Relaxed surfaces of IrZn2 (I4/mmm)

Miller indices refer to the conventional cell with roughly a = 3.0 Å, c = 9.3 Å. A slab's termination, or an adsorbate's site, needn't be the most stable one. Unless it was free, the lattice is the bulk crystal's, which may come from another functional.

A (001) slab (4 Ir and 8 Zn atoms), relaxed in r2SCAN:
12
Lattice="3.0753 0 0 0 3.0753 0 0 0 30.1009" pbc="T T F"
Zn 0 0 7.249
Ir 1.538 1.538 8.583
Zn 0 0 10.023
Zn 1.538 1.538 11.458
Ir 0 0 12.885
Zn 1.538 1.538 14.314
Zn 0 0 15.787
Ir 1.538 1.538 17.216
Zn 0 0 18.643
Zn 1.538 1.538 20.078
Ir 0 0 21.518
Zn 1.538 1.538 22.852
